Relaxed structures: In0.3125Ga0.6875Sb/In0.375Al0.625Sb on In0.25Al0.75Sb(001)

Each layer is strained to the substrate's lattice, and an alloy is one quasirandom cell.

A superlattice of the two layers (Al15Ga15In18Sb48), relaxed in r2SCAN:
96
Lattice="8.8459 0 0 0 8.8459 0 0 0 37.703" pbc="T T T"
In 0.031 4.488 0.783
Ga 4.391 4.494 0.833
In 0.039 8.771 0.777
In 4.39 8.786 0.781
Sb 6.557 4.534 2.347
Sb 6.638 8.732 2.412
Sb 2.285 4.452 2.463
Sb 2.214 8.825 2.533
In 6.629 2.226 3.935
Ga 2.229 2.23 3.975
Ga 2.226 6.621 4.015
Ga 6.621 6.616 3.959
Sb 0.081 2.22 5.541
Sb 4.449 6.633 5.485
Sb 8.821 6.621 5.465
Sb 4.351 2.21 5.558
Ga 4.429 4.446 6.999
Ga 8.84 4.447 6.997
Ga 4.429 8.819 7.002
Ga 8.839 8.818 7.001
Sb 6.62 0.004 8.53
Sb 6.634 4.418 8.508
Sb 2.212 4.51 8.451
Sb 2.222 8.749 8.471
In 2.224 2.218 10.05
Ga 6.613 2.226 10.036
Ga 2.23 6.616 10.02
Ga 6.619 6.62 10.023
Sb 0.014 6.632 11.475
Sb 4.411 6.561 11.548
Sb 8.744 2.207 11.588
Sb 4.516 2.295 11.658
In 0.004 4.457 13.224
Ga 4.426 4.462 13.182
In 0.004 8.806 13.229
In 4.425 8.817 13.223
Sb 2.323 4.414 14.818
Sb 6.527 4.527 14.779
Sb 2.218 0.017 14.939
Sb 6.634 8.744 14.905
Ga 2.247 6.605 16.35
Ga 2.253 2.249 16.41
In 6.601 2.25 16.412
Ga 6.598 6.597 16.408
Sb 0.014 6.534 17.812
Sb 4.407 6.628 17.92
Sb 0.097 2.309 17.955
Sb 4.333 2.213 18.063
Al 0.027 4.474 19.486
Al 4.4 4.47 19.494
In 0.023 8.795 19.478
Al 4.397 8.795 19.492
Sb 2.212 4.539 21.019
Sb 6.636 4.517 20.965
Sb 2.304 8.741 21.113
Sb 6.542 8.758 21.059
In 2.244 2.245 22.631
In 6.602 2.244 22.614
Al 6.606 6.606 22.629
Al 2.239 6.608 22.687
Sb 8.832 6.63 24.12
Sb 4.437 6.536 24.219
Sb 8.841 2.209 24.258
Sb 4.428 2.304 24.357
Al 4.428 4.454 25.891
In 8.842 4.456 25.89
In 4.428 8.81 25.883
In 8.841 8.806 25.886
Sb 2.304 4.436 27.496
Sb 6.543 4.434 27.503
Sb 2.212 8.839 27.588
Sb 6.634 8.84 27.596
Al 2.238 2.24 29.042
Al 6.609 2.24 29.044
Al 2.238 6.611 29.041
Al 6.608 6.611 29.042
Sb 8.844 2.299 30.521
Sb 8.845 6.544 30.489
Sb 4.426 2.211 30.607
Sb 4.424 6.635 30.577
Al 4.428 4.442 32.099
Al 8.841 4.442 32.102
Al 4.427 8.827 32.108
In 8.84 8.826 32.125
Sb 2.214 4.493 33.588
Sb 6.631 4.502 33.611
Sb 2.315 8.778 33.704
Sb 6.529 8.769 33.726
Al 2.245 6.595 35.216
In 2.253 2.253 35.272
In 6.591 2.251 35.286
Al 6.596 6.595 35.264
Sb 0.021 6.626 36.68
Sb 4.394 6.523 36.811
Sb 0.006 2.208 36.9
Sb 4.414 2.329 37.029
